Relaxed structures: BiTeI on WSeS

In the stack, the two sheets are strained by up to about 3% to share a cell.

The stack (Bi4I4S7Se7Te4W7), relaxed in r2SCAN+rVV10:
33
Lattice="8.6391 0 0 -4.3195 7.4817 0 0 0 24.5454" pbc="T T F"
Se 3.702 0.712 7.011
Se 0.619 1.783 7.007
Se 6.171 2.851 7.01
Se 3.085 3.919 7.011
Se 0 4.989 7.013
Se -3.084 6.054 7.008
Se 2.466 7.125 7.006
W 5.552 1.072 8.699
W 2.469 2.137 8.702
W -0.616 3.206 8.701
W 4.936 4.274 8.703
W 1.851 5.344 8.702
W -1.235 6.413 8.704
W -4.319 7.48 8.692
S 3.703 0.712 10.227
S 0.618 1.774 10.213
S 6.175 2.851 10.223
S 3.083 3.92 10.228
S 0.001 4.988 10.228
S -3.091 6.056 10.219
S 2.469 7.132 10.209
I 0.305 2.673 13.744
I 4.626 2.663 13.735
I -1.842 6.407 13.738
I 2.47 6.394 13.749
Bi 0.311 0.169 15.837
Bi 4.627 0.169 15.833
Bi -1.847 3.91 15.833
Bi 2.47 3.913 15.832
Te 2.47 1.415 17.562
Te 6.791 1.418 17.562
Te 0.31 5.158 17.562
Te 4.629 5.159 17.562
